Relaxed surfaces of CsAs2Ru4Ge2Y (P4/mmm)

Miller indices refer to the conventional cell with roughly a = 4.2 Å, c = 12.0 Å. A slab's termination, or an adsorbate's site, needn't be the most stable one. Unless it was free, the lattice is the bulk crystal's, which may come from another functional.

A (001) slab (4 As, 2 Cs, 4 Ge, 8 Ru and 2 Y atoms), relaxed in r2SCAN:
20
Lattice="5.951 0 0 0 5.951 0 0 0 28.3986" pbc="T T F"
Cs 0 0 8.544
As 2.975 0 10.578
As 0 2.975 10.578
Ru 1.5 1.5 11.749
Ru 4.451 1.5 11.749
Ru 1.5 4.451 11.749
Ru 4.451 4.451 11.749
Ge 0 0 12.913
Ge 2.975 2.975 12.966
Y 2.975 0 14.199
Y 0 2.975 14.199
Ge 0 0 15.433
Ge 2.975 2.975 15.485
Ru 1.475 1.475 16.65
Ru 4.476 1.475 16.65
Ru 1.475 4.476 16.65
Ru 4.476 4.476 16.65
As 2.975 0 17.821
As 0 2.975 17.821
Cs 2.975 2.975 19.855

A (101) slab (6 As, 3 Cs, 6 Ge, 12 Ru and 3 Y atoms), relaxed in r2SCAN with the first 10 atoms held:
30
Lattice="4.208 0 0 0 12.734 0 0 0 27.4614" pbc="T T F"
Ge 0 5.471 12.162
As 2.104 0.169 12.534
Ru 2.104 6.595 12.555
Ru 0 1.272 12.921
Y 2.104 3.586 13.731
Cs 0 9.953 13.731
Ru 0 5.9 14.541
Ru 2.104 0.577 14.906
As 2.104 7.003 14.927
Ge 0 1.701 15.3
Ge 0 5.75 8.207
As 2.104 2.163 8.399
Ru 2.104 7.07 8.467
Ru 0 3.027 8.976
Cs 0 11.557 9.479
Y 2.104 4.877 10.034
Ru 0 7.083 10.393
As 2.104 8.2 10.59
Ru 2.104 1.952 10.86
Ge 0 3.058 11.373
Ge 0 4.114 16.088
Ru 2.104 5.22 16.602
As 2.104 11.706 16.871
Ru 0 0.089 17.069
Y 2.104 2.294 17.428
Cs 0 8.349 17.982
Ru 0 4.145 18.485
Ru 2.104 0.101 18.995
As 2.104 5.009 19.063
Ge 0 1.422 19.254

A (211) slab (12 As, 6 Cs, 12 Ge, 24 Ru and 6 Y atoms), relaxed in r2SCAN:
60
Lattice="9.4093 0 0 -3.7637 12.165 0 0 0 27.1451" pbc="T T F"
As -1.097 9.43 8.302
Ge 5.645 5.983 8.542
Cs 5.908 0.099 8.556
Ru 1.013 4.219 8.57
Ru 4.013 7.767 8.811
Y -0.735 6.168 9.096
As -0.899 3.04 9.32
Ru 3.807 4.548 9.436
Ru 6.597 8.353 9.414
Ge 1.81 7.723 9.726
As 4.739 9.836 9.875
Ru 6.621 4.306 10.123
Cs 1.809 0.572 10.348
Ru -0.035 9.074 10.335
Ge 1.817 5.389 10.441
As 4.711 3.175 11.158
Y 4.643 6.599 11.192
Ru 2.818 9.278 11.227
Ru -0.014 4.078 11.295
Ge -1.819 7.985 11.587
As 0.941 10.641 11.943
Ge 7.572 5.464 12.032
Ru 5.671 9.378 12.104
Ru 2.827 4.22 12.252
Cs 7.514 0.896 12.566
Y 0.943 7.002 12.758
Ru 5.656 4.424 13.09
Ru -0.936 9.653 13.075
Ge 3.764 8.481 13.284
As 0.94 3.245 13.377
As -2.821 10.958 13.768
Ge 3.763 5.722 13.861
Ru -0.946 4.549 14.07
Ru 1.872 9.779 14.055
Y 6.585 7.201 14.387
Cs 3.777 1.142 14.579
Ru 4.701 9.983 14.893
Ru 1.856 4.825 15.041
Ge -0.045 8.739 15.113
As 6.587 3.562 15.202
Ge -0.063 6.218 15.558
Ru 4.709 4.924 15.919
Ru -1.868 10.125 15.851
Y 2.885 7.604 15.953
As 2.817 11.027 15.987
Ge 5.71 8.814 16.704
Cs 0.072 1.465 16.797
Ru 7.563 5.129 16.81
Ru 0.906 9.897 17.022
As 2.789 4.367 17.271
Ge 5.718 6.48 17.419
Ru 0.931 5.85 17.731
Ru 3.72 9.654 17.709
As -0.983 11.163 17.826
Y -1.147 8.035 18.049
Ru 3.514 6.436 18.335
Cs 5.383 1.939 18.589
Ge 1.882 8.22 18.603
Ru -2.895 9.983 18.575
As -0.785 4.773 18.843

A (112) slab (8 As, 4 Cs, 8 Ge, 16 Ru and 4 Y atoms), relaxed in r2SCAN:
40
Lattice="5.951 0 0 0 13.4112 0 0 0 26.4993" pbc="T T F"
As 0 6.813 8.203
Ge 0 1.53 8.694
Cs 2.975 9.487 8.682
Ru 1.7 5.52 9.18
Ru 4.251 5.52 9.18
Y 2.975 2.708 9.474
Ru 1.585 13.388 9.597
Ru 4.366 13.388 9.597
Ge 0 3.842 9.808
As 0 11.622 10.178
As 2.975 6.098 11.143
Ge 2.975 0.333 11.512
Ru 1.462 4.294 11.72
Ru 4.489 4.294 11.72
Y 0 1.324 11.796
Cs 0 8.169 11.779
Ru 1.486 11.924 12.063
Ru 4.465 11.924 12.063
Ge 2.975 2.61 12.595
As 2.975 10.233 12.894
As 0 4.707 13.605
Ge 0 12.33 13.904
Ru 1.49 3.016 14.436
Ru 4.461 3.016 14.436
Y 2.975 0.204 14.704
Cs 2.975 6.771 14.72
Ru 1.513 10.646 14.78
Ru 4.438 10.646 14.78
Ge 0 1.195 14.987
As 0 8.841 15.357
As 2.975 3.318 16.321
Ge 2.975 11.097 16.691
Ru 1.391 1.552 16.902
Ru 4.56 1.552 16.902
Y 0 12.232 17.025
Ru 1.275 9.419 17.319
Ru 4.676 9.419 17.319
Cs 0 5.452 17.817
Ge 2.975 13.41 17.805
As 2.975 8.126 18.296

A (314) slab (18 As, 9 Cs, 18 Ge, 36 Ru and 9 Y atoms), relaxed in r2SCAN:
90
Lattice="13.3068 0 0 -2.6614 13.1445 0 0 0 27.7781" pbc="T T F"
Ru 8.926 6.264 8.501
Ge 6.886 7.863 8.515
Cs 10.941 2.091 8.683
As 5.275 11.917 8.748
Ru 7.18 10.471 8.832
As -0.052 5.233 9.253
Y 9.516 8.72 9.409
Ru 4.772 6.892 9.457
Ru 11.191 6.251 9.557
Ge 2.765 8.327 9.7
Ge -1.396 10.406 9.702
As 1.336 12.425 9.842
Cs 6.62 2.479 9.892
Ru 3.344 11.194 9.934
Ru 9.925 11.642 9.936
Ru 0.848 6.95 10.6
As 9.283 5.301 10.673
Ru 7.397 6.794 10.707
Y 5.443 9.225 10.651
Ge -1.253 8.121 10.841
Ru -0.712 12.24 11.008
Ru 5.962 12.224 10.998
As -0.012 0.527 11.051
Cs 2.604 3.233 11.107
Ge 7.985 10.88 11.069
As 5.318 5.994 11.618
Y 1.238 9.831 11.684
Ru 3.351 7.362 11.896
Ru 10.063 7.221 12.014
Ru 8.605 12.955 12.122
As 9.266 1.119 12.198
Ge 8.05 8.563 12.218
Ge 4.013 11.44 12.244
Ru 1.976 12.764 12.155
Y 10.659 10.395 12.646
Cs 12.019 3.793 12.697
As 1.389 6.474 12.919
Ru 6.028 7.733 13.24
Ru -0.623 7.792 13.156
Ru 7.262 0.358 13.291
Ge -0.032 12.068 13.318
Ru 0.64 0.297 13.382
As 5.238 1.613 13.439
Ge 4.05 9.132 13.385
Cs 7.984 4.311 13.889
Y 6.653 10.883 13.889
As 10.73 7.009 14.339
Ru 2.021 8.324 14.396
Ge 9.257 12.634 14.393
Ru 9.94 0.889 14.538
Ru 8.706 8.263 14.487
Ge 0.032 9.698 14.46
Ru 3.284 0.829 14.622
As 1.272 2.148 14.859
Cs 3.949 4.828 15.081
Y 2.648 11.371 15.132
Ge 9.294 10.326 15.534
Ge 7.918 0.058 15.56
As 6.702 7.503 15.58
Ru 11.331 9.002 15.623
Ru 4.702 8.811 15.656
Ru 5.905 1.401 15.764
Ru 12.617 1.26 15.882
Y -1.238 11.935 16.094
As 10.65 2.628 16.16
Cs 0.058 5.389 16.672
As 2.673 8.095 16.727
Ge 5.322 10.886 16.709
Ru 0.712 9.526 16.77
Ru 7.345 9.542 16.781
Ge 3.915 0.501 16.937
Ru 8.571 1.828 17.071
As 6.685 3.321 17.106
Y 7.864 12.541 17.127
Ru 1.813 1.671 17.178
Ru 3.382 10.124 17.842
Ru 9.962 10.572 17.844
Cs 9.348 6.143 17.886
As -1.336 9.341 17.936
Ge 13.203 0.295 18.078
Ge 1.396 11.36 18.076
Ru 4.778 2.37 18.221
Ru 11.196 1.73 18.321
Y 3.791 13.046 18.369
As 2.713 3.388 18.525
Ru 6.127 11.295 18.946
As 8.031 9.849 19.03
Cs 5.027 6.53 19.095
Ge 9.082 0.759 19.263
Ru 7.042 2.357 19.277

A (213) slab (12 As, 6 Cs, 12 Ge, 24 Ru and 6 Y atoms), relaxed in r2SCAN:
60
Lattice="9.4093 0 0 -1.8819 13.2785 0 0 0 26.2183" pbc="T T F"
Ru 5.999 6.465 8.441
Cs 7.719 2.262 8.47
Ge 3.907 7.787 8.626
As 0.864 5.255 8.688
Ru 4.736 11.338 8.916
As 2.838 12.754 8.933
Ge -0.136 10.63 9.141
Ru 8.358 6.462 9.19
Y 6.636 9.016 9.189
Ru 7.405 11.97 9.641
Ru 2 6.929 9.873
Cs 3.715 3.172 10.19
Ge 0.064 8.348 10.247
Ru 0.91 12.426 10.285
As 0.913 0.678 10.583
As 6.591 5.647 10.616
Y 2.873 9.927 10.588
Ru 4.738 7.2 10.832
Ge 5.636 11.326 11.098
Ru 3.733 12.844 11.15
Ru 7.601 7.6 11.691
Ru 8.422 0.104 11.96
As 2.832 6.525 12.12
Ge 5.671 9.022 12.117
Cs 0.06 4.012 12.214
Y -0.922 10.699 12.194
As 6.501 1.487 12.321
Ru 0.969 8.014 12.481
Ge 1.854 12.197 12.54
Ru 1.878 0.432 12.798
Ru 3.768 8.369 13.42
Ru 4.676 0.787 13.737
Ge 1.91 9.883 13.679
As -0.855 7.314 13.897
Cs 5.586 4.789 14.004
Y 4.686 11.381 14.024
As 2.814 2.276 14.098
Ge 7.502 13.058 14.102
Ru 6.633 8.697 14.258
Ru 7.454 1.202 14.528
Ru 0.031 9.236 15.068
Ge 7.537 10.754 15.12
Ru 0.908 1.601 15.386
As 8.464 3.154 15.602
As 4.732 8.123 15.636
Y 0.89 12.153 15.63
Ru 2.854 9.654 15.933
Ge 5.582 0.453 15.971
Cs 1.93 5.63 16.028
Ru 3.646 1.872 16.345
Ru 5.768 10.11 16.577
Ru 6.696 2.339 17.029
Y 6.537 13.064 17.029
Ge 3.899 11.45 17.077
As 0.926 9.326 17.285
Ru -0.972 10.741 17.303
As 4.782 3.546 17.53
Ge 1.738 1.014 17.593
Cs 7.336 6.539 17.749
Ru 9.056 2.337 17.777

A (302) slab (16 As, 8 Cs, 16 Ge, 32 Ru and 8 Y atoms), relaxed in r2SCAN with the first 34 atoms held:
80
Lattice="4.208 0 0 0 37.025 0 0 0 28.5269" pbc="T T F"
Cs 0 23.408 12.001
Ru 0 14.69 12.127
As 2.104 33.264 12.141
Ge 0 6.123 12.288
Ru 2.104 7.283 12.558
Y 2.104 17.078 12.684
Ru 2.104 26.872 12.81
Ge 0 28.032 13.081
As 2.104 0.891 13.227
Ru 0 19.465 13.241
Cs 0 10.748 13.367
Ru 0 2.03 13.493
As 2.104 20.604 13.507
Ge 0 30.488 13.654
Ru 2.104 31.648 13.924
Y 2.104 4.417 14.05
Ru 2.104 14.212 14.176
Ge 0 15.372 14.446
Ru 0 6.805 14.607
As 2.104 25.256 14.593
Cs 0 35.112 14.733
As 2.104 7.943 14.873
Ru 0 26.394 14.859
Ge 0 17.827 15.02
Ru 2.104 18.987 15.29
Y 2.104 28.782 15.416
Ru 2.104 1.551 15.542
Ge 0 2.711 15.812
As 2.104 12.595 15.959
Ru 0 31.169 15.973
Cs 0 22.452 16.099
Ru 0 13.734 16.225
As 2.104 32.308 16.239
Ge 0 5.167 16.386
Ge 0 5.969 8.324
Ru 2.104 7.313 8.444
As 2.104 2.432 8.899
Cs 0 11.705 9.246
Ru 0 3.352 9.381
Ge 0 30.979 9.674
Ru 2.104 32.148 10.004
Y 2.104 5.299 10.239
Ru 2.104 15.159 10.249
Ge 0 16.287 10.287
Cs 0 36.211 10.335
Ru 0 7.531 10.352
As 2.104 8.662 10.437
As 2.104 26.593 10.385
Ru 0 27.552 10.771
Ge 0 18.781 10.884
Ru 2.104 19.804 11.316
Ru 2.104 2.483 11.369
Y 2.104 29.747 11.437
Ge 0 3.638 11.761
As 2.104 13.484 11.883
Ru 0 32.098 11.875
Y 2.104 16.101 16.632
Ru 2.104 6.341 16.736
Ru 2.104 25.916 16.935
Ge 0 27.11 17.128
Ru 0 18.254 17.344
As 2.104 0.164 17.66
Ru 0 1.294 17.744
As 2.104 19.219 17.716
Ge 0 29.535 17.696
Cs 0 9.647 17.767
Y 2.104 3.516 17.876
Ru 2.104 13.723 18.093
Ru 2.104 30.691 18.054
Ge 0 14.905 18.407
Ru 0 5.472 18.752
As 2.104 24.539 18.911
Ru 0 25.569 18.94
Cs 0 34.058 19.08
As 2.104 6.41 19.204
Y 2.104 27.867 19.369
Ru 2.104 1.499 19.66
Ge 0 2.839 19.786
Ru 0 30.112 20.006
As 2.104 31.038 20.45
